Relaxed surfaces of OSe2Sn9Sb6 (P1)

Miller indices refer to the conventional cell with roughly a = 7.6 Å, b = 7.4 Å, c = 11.6 Å, alpha = 82.3°, beta = 88.1°, gamma = 120.6°. A slab's termination, or an adsorbate's site, needn't be the most stable one. Unless it was free, the lattice is the bulk crystal's, which may come from another functional.

A (001) slab (1 O, 6 Sb, 2 Se and 9 Sn atoms), relaxed in r2SCAN with the first 6 atoms held:
18
Lattice="7.4888 0 0 -3.601 6.5465 0 0 0 23.186" pbc="T T F"
Sn 1.451 0.369 10.73
Sn 5.759 2.251 10.721
Sn 2.17 5.293 11.205
O 6.926 0.564 11.428
Se 2.862 2.209 12.241
Se -1.037 4.501 12.254
Sn 6.561 0.083 7.127
Sn 3.027 2.293 7.229
Sn -0.867 4.59 7.231
Sb 0.41 2.307 8.456
Sb 4.109 4.51 8.74
Sb 4.15 0.06 8.756
Sn 2.318 5.891 14.224
Sn 2.414 1.713 14.747
Sn -1.361 3.944 14.77
Sb -0.262 1.491 15.645
Sb 3.56 3.999 15.982
Sb 0.08 6.054 16.009

A (-122) slab (4 O, 24 Sb, 8 Se and 36 Sn atoms), relaxed in r2SCAN with the first 25 atoms held:
72
Lattice="12.7935 0 0 -1.6098 13.0267 0 0 0 27.472" pbc="T T F"
O 12.555 0.179 11.79
Se -0.18 5.307 12.258
Se -0.806 9.517 12.424
Sn 9.986 11.426 12.491
Sn 11.657 1.99 12.564
Sb 8.85 0.267 12.815
Sb 8.179 4.523 12.77
Sn 10.308 6.758 12.943
Sb 7.752 8.879 12.871
Sb 3.264 8.548 13.148
Sn 6.649 2.1 13.225
Sn 6.098 6.507 13.202
Sn 5.673 10.847 13.175
Sb 3.727 4.074 13.337
Sb 2.363 13.008 13.256
Sn 1.828 1.906 13.588
Sn 1.796 6.142 13.716
Sn 1.211 10.437 13.756
O 9.983 6.547 15.078
Se 10.041 11.674 15.545
Se 11.025 2.858 15.712
Sn 9.023 4.767 15.779
Sn 9.084 8.357 15.852
Sb 6.278 6.635 16.102
Sb 5.606 10.89 16.058
Sn 6.89 6.494 8.291
Se 0.879 11.795 9.242
Sb 10.315 6.832 9.281
Sb 9.337 11.108 9.273
Sb 10.456 2.438 9.558
Sn 0.42 6.008 9.647
Sn 0.274 0.353 9.737
Se 1.462 2.868 9.719
Sn -0.546 9.367 9.68
Sn 8.952 0.016 9.923
Sn 8.561 4.573 9.898
O 1.103 8.047 9.893
Sn 8.127 8.613 9.986
Sb 6.004 2.207 10.192
Sn 3.064 8.706 10.236
Sb 5.117 11.048 10.158
Sb 4.811 6.416 10.253
Sn 3.708 3.801 10.525
Sn 2.936 12.808 10.493
Sn 9.499 0.33 15.951
Sb 6.85 2.147 16.274
Sn 4.031 8.461 16.428
Sb 2.213 1.709 16.491
Sb 0.847 10.191 16.615
Sn 3.485 12.836 16.577
Sn 4.742 4.177 16.698
Sb 1.17 6.03 16.753
Sn -0.869 12.386 17.169
Sn 0.108 3.391 17.43
Sn -0.931 8.033 17.439
O 7.808 12.982 18.025
Se 9.152 5.203 18.598
Se 8.6 9.313 18.732
Sn 6.665 11.288 18.789
Sn 7.492 3.157 18.979
Sn 7.055 6.96 19.025
Sb 4.134 8.498 19.33
Sn 2.037 10.414 19.295
Sn 3.038 1.774 19.413
Sn 2.476 6.169 19.477
Sb 3.529 12.834 19.5
Sb 4.804 4.185 19.655
Sn 9.487 0.994 19.858
Sb 12.011 2.409 19.997
Sb -1.207 12.81 19.953
Sb -0.216 8.817 20.173
Sn 10.125 10.298 20.825

A (11-2) slab (4 O, 24 Sb, 8 Se and 36 Sn atoms), relaxed in r2SCAN with the first 22 atoms held:
72
Lattice="13.0962 0 0 -0.3355 14.6394 0 0 0 25.6985" pbc="T T F"
Se 4.642 4.231 11.881
Sn 7.031 2.314 11.975
Se 8.901 4.353 12.045
Sn 11.969 3.071 12.135
Sb 4.641 0.034 12.444
Sn 2.377 2.645 12.379
Sb 0.255 0.092 12.518
Sn 6.465 12.728 12.539
Sn 10.904 12.775 12.466
Sn 2.119 12.783 12.578
Sb 8.681 14.609 12.597
O 0.715 3.961 12.842
Sn 10.708 8.341 12.856
Sn 1.946 8.363 12.925
Sb 4.238 10.065 12.924
Sn 6.154 7.914 13.11
Sb 8.297 9.869 13.085
Sb 12.852 10.211 13.079
Se 11.272 6.648 14.739
Sn 0.565 4.731 14.834
Se 2.435 6.77 14.903
Sn 5.503 5.489 14.993
Sn 11.001 2.923 7.038
Sn 2.084 3.102 7.119
Sb 4.467 4.764 7.299
Sb 8.632 4.594 7.408
Sb -0.103 5.016 7.375
Sn 6.499 2.73 7.9
Sn 0.496 0.031 9.493
Sn 4.986 0.543 9.469
Se 11.348 1.791 9.497
Se 2.418 1.999 9.583
Sb 10.806 12.123 9.598
Sn 9.037 14.602 9.582
Sb 2.119 12.143 9.68
Sb 6.453 12.198 9.65
O 6.471 2.027 9.947
Sn 4.23 5.802 9.88
Sn 8.54 5.793 9.949
Sn 4.335 10.274 9.965
Sb 10.782 7.57 10.092
Sn -0.002 10.275 10.052
Sn 8.591 10.297 10.113
Sn 12.725 5.379 10.167
Sb 6.368 7.666 10.215
Sb 1.79 7.312 10.274
Sb 6.842 2.621 15.227
Sn 4.749 0.568 15.287
Sb 11.342 2.582 15.305
Sn 0.364 0.538 15.427
Sn 9.094 0.693 15.391
Sb 2.553 2.471 15.61
Sn 8.944 4.968 15.6
Sn 8.599 11.171 15.639
O 7.319 6.38 15.727
Sn 4.477 11.018 15.664
Sb 10.876 12.843 15.721
Sn -0.073 10.949 15.881
Sb 2.172 12.691 15.944
Sb 6.456 12.97 16.223
O -0.044 9.07 16.774
Se 4.814 8.875 17.024
Sn 11.421 7.739 17.282
Sn 1.819 8.014 17.339
Se 9.113 9.306 17.35
Sn 7.121 7.346 17.593
Sb 4.724 5.159 17.839
Sb 0.447 5.19 17.871
Sn 6.858 3.239 18.128
Sn 11.431 3.24 18.195
Sn 2.577 3.293 18.431
Sb 9.145 5.01 18.544

A (2-12) slab (4 O, 24 Sb, 8 Se and 36 Sn atoms), relaxed in r2SCAN with the first 18 atoms held:
72
Lattice="12.8779 0 0 1.9404 13.234 0 0 0 27.1511" pbc="T T F"
Sn 11.996 8.456 12.965
Sn 3.364 4.165 13.633
Sn 13.978 13.025 13.581
Sn 9.612 13.052 13.57
Sn 7.763 4.11 13.671
Sn 12.008 4.122 13.721
Sb 1.375 1.578 13.949
Sn 3.754 8.473 13.896
Sn 7.45 8.482 13.894
Sb 5.426 1.57 13.957
Sb 5.572 5.977 14.035
Sb 1.22 6.126 13.994
Sb 9.896 6.109 13.972
Sn 5.341 12.748 14.006
O 5.617 9.53 14.244
Sb 9.865 1.5 14.32
Se 9.636 10.58 14.356
Se 14.159 10.565 14.356
Sn 9.004 8.681 6.459
Sb 3.549 10.974 7.322
Sb 5.556 1.359 7.42
Sb 9.86 1.741 7.503
Sn 7.537 4.612 7.523
Sb 6.313 9.831 7.547
O 5.651 5.641 7.646
Sb 11.042 10.396 7.627
Sb 1.075 2.122 7.692
Sn 3.795 4.563 7.66
Se 2.705 7.022 7.812
Sn 14.019 13.191 7.824
Se 9.439 6.547 7.929
Sn 9.822 12.977 7.885
Sn 3.056 0.149 8.02
Sn 5.137 7.432 8.618
Sn 7.117 10.782 10.141
Sn 2.977 10.98 10.171
Sn 5.582 1.887 10.424
Sn 9.898 1.941 10.408
Sb 7.669 3.92 10.448
Sn 11.397 10.358 10.545
Sn 1.335 2.108 10.574
Sb 3.562 3.985 10.699
Sn 10.412 6.397 10.703
Sb 9.437 12.44 10.732
Sb 13.457 12.454 10.734
Sb 11.971 3.892 10.802
Sn 1.3 6.495 10.77
Sb 5.123 12.639 11.019
Sn 6.016 6.308 11.104
O 12.29 7.423 11.06
Se 3.307 8.579 11.145
Se 7.811 8.455 11.166
Sn 5.604 10.245 16.244
Sb 7.378 3.793 16.692
Sn 0.893 2.063 16.763
Sn 9.784 6.365 16.805
Sn 1.617 6.471 16.77
Sn 5.278 1.715 16.893
Sb 11.581 3.832 17.035
Sn 5.776 6.367 17.059
Sn 13.96 10.403 17.051
Sn 10.194 10.772 17.113
Sn 9.465 1.784 17.174
O 12.195 11.533 17.303
Sb 7.71 8.337 17.409
Se 7.286 0.02 17.617
Sb 3.691 8.288 17.557
Sb 12.177 7.708 17.903
Se 2.337 12.916 17.889
Sb 2.589 4.063 18.015
Sn 12.683 12.955 18.833
Sn 12.88 5.05 19.342

A (001) slab (1 O, 6 Sb, 2 Se and 9 Sn atoms), relaxed in RPBE with the first 6 atoms held:
18
Lattice="7.6323 0 0 -3.6735 6.6845 0 0 0 23.4051" pbc="T T F"
Sn 5.798 2.301 10.836
Sn 1.413 0.367 10.853
Sn 2.158 5.388 11.265
O 6.972 0.569 11.554
Se 2.896 2.251 12.37
Se -1.053 4.573 12.391
Sn 6.63 0.073 7.137
Sn 3.009 2.324 7.236
Sn -0.95 4.666 7.242
Sb 0.346 2.338 8.474
Sb 4.166 0.048 8.762
Sb 4.122 4.583 8.753
Sn 2.42 6.036 14.419
Sn 2.503 1.781 14.943
Sn -1.337 4.05 14.969
Sb -0.222 1.546 15.876
Sb 3.679 4.099 16.208
Sb 0.124 6.21 16.219

A (001) slab with H added as an adsorbate (1 H, 1 O, 6 Sb, 2 Se and 9 Sn atoms), relaxed in RPBE with the first 12 atoms held:
19
Lattice="-3.6735 6.6845 0 -7.6323 0 0 0 0 23.4051" pbc="T T F"
Sb -3.953 4.099 5.947
Sb -7.508 6.21 5.936
Sb -7.854 1.546 6.279
Sn -5.129 1.781 7.212
Sn -8.969 4.05 7.187
Sn -5.213 6.036 7.736
Se -4.736 2.251 9.785
Se -8.685 4.573 9.764
O -0.66 0.569 10.601
Sn -5.475 5.388 10.89
Sn -6.219 0.367 11.302
Sn -1.834 2.301 11.319
Sb -3.556 0.116 13.447
Sb -3.395 4.533 13.448
Sb -7.186 2.506 13.606
Sn -0.924 0.186 14.644
Sn -4.615 2.384 15.08
Sn -8.528 4.699 15.083
H -0.963 0.114 16.394

A (001) slab with H added as an adsorbate (1 H, 1 O, 6 Sb, 2 Se and 9 Sn atoms), relaxed in RPBE with the first 12 atoms held:
19
Lattice="-3.6735 6.6845 0 -7.6323 0 0 0 0 23.4051" pbc="T T F"
Sn -1.002 0.073 5.887
Sn -4.623 2.324 5.986
Sn -8.582 4.666 5.992
Sb -7.287 2.338 7.224
Sb -3.467 0.048 7.512
Sb -3.51 4.583 7.503
Sn -6.219 0.367 9.603
Sn -1.834 2.301 9.586
Sn -5.475 5.388 10.015
O -0.66 0.569 10.304
Se -4.736 2.251 11.12
Se -8.685 4.573 11.141
Sn -5.316 5.811 13.192
Sn -4.92 1.783 13.687
Sn -9.028 4.209 13.71
Sb -7.802 1.594 14.108
Sb -3.924 4.081 15.118
Sb -7.495 6.203 15.124
H -7.813 1.55 15.835

A (001) slab with H added as an adsorbate (1 H, 1 O, 6 Sb, 2 Se and 9 Sn atoms), relaxed in RPBE with the first 12 atoms held:
19
Lattice="-3.6735 6.6845 0 -7.6323 0 0 0 0 23.4051" pbc="T T F"
Sn -1.002 0.073 5.887
Sn -4.623 2.324 5.986
Sn -8.582 4.666 5.992
Sb -7.287 2.338 7.224
Sb -3.467 0.048 7.512
Sb -3.51 4.583 7.503
Sn -6.219 0.367 9.603
Sn -1.834 2.301 9.586
Sn -5.475 5.388 10.015
O -0.66 0.569 10.304
Se -4.736 2.251 11.12
Se -8.685 4.573 11.141
H -5.353 5.791 12.239
Sn -5.061 1.853 13.682
Sn -8.922 4.134 13.706
Sn -5.117 6.173 13.975
Sb -7.671 1.833 14.913
Sb -3.77 3.961 15.196
Sb -7.699 6.295 15.203

A (001) slab with OH added as an adsorbate (1 H, 2 O, 6 Sb, 2 Se and 9 Sn atoms), relaxed in RPBE with the first 12 atoms held:
20
Lattice="-3.6735 6.6845 0 -7.6323 0 0 0 0 23.4051" pbc="T T F"
Sb -3.953 4.099 5.947
Sb -7.508 6.21 5.936
Sb -7.854 1.546 6.279
Sn -5.129 1.781 7.212
Sn -8.969 4.05 7.187
Sn -5.213 6.036 7.736
Se -4.736 2.251 9.785
Se -8.685 4.573 9.764
O -0.66 0.569 10.601
Sn -5.475 5.388 10.89
Sn -6.219 0.367 11.302
Sn -1.834 2.301 11.319
Sb -3.571 0.114 13.444
Sb -3.394 4.517 13.437
Sb -7.169 2.546 13.576
Sn -0.903 0.217 14.599
Sn -4.623 2.378 15.083
Sn -8.54 4.696 15.086
O -0.824 0.325 16.631
H -4.948 6.251 17.039

A (001) slab with OH added as an adsorbate (1 H, 2 O, 6 Sb, 2 Se and 9 Sn atoms), relaxed in RPBE with the first 12 atoms held:
20
Lattice="-3.6735 6.6845 0 -7.6323 0 0 0 0 23.4051" pbc="T T F"
Sn -1.002 0.073 5.887
Sn -4.623 2.324 5.986
Sn -8.582 4.666 5.992
Sb -7.287 2.338 7.224
Sb -3.467 0.048 7.512
Sb -3.51 4.583 7.503
Sn -6.219 0.367 9.603
Sn -1.834 2.301 9.586
Sn -5.475 5.388 10.015
O -0.66 0.569 10.304
Se -4.736 2.251 11.12
Se -8.685 4.573 11.141
H -6.748 5.517 12.317
O -5.813 5.814 12.274
Sn -5.173 1.932 13.669
Sn -9.05 4.214 13.722
Sn -5.272 6.295 14.254
Sb -7.745 1.985 14.989
Sb -3.868 3.994 15.238
Sb -7.942 6.395 15.312

A (001) slab (1 O, 6 Sb, 2 Se and 9 Sn atoms), relaxed in RPBE with the first 12 atoms held:
18
Lattice="-3.6735 6.6845 0 -7.6323 0 0 0 0 23.4051" pbc="T T F"
Sb -3.953 4.099 5.947
Sb -7.508 6.21 5.936
Sb -7.854 1.546 6.279
Sn -5.129 1.781 7.212
Sn -8.969 4.05 7.187
Sn -5.213 6.036 7.736
Se -4.736 2.251 9.785
Se -8.685 4.573 9.764
O -0.66 0.569 10.601
Sn -5.475 5.388 10.89
Sn -6.219 0.367 11.302
Sn -1.834 2.301 11.319
Sb -3.477 0.024 13.391
Sb -3.525 4.562 13.404
Sb -7.304 2.311 13.69
Sn -4.637 2.296 14.917
Sn -8.599 4.644 14.914
Sn -1.021 0.042 15.023
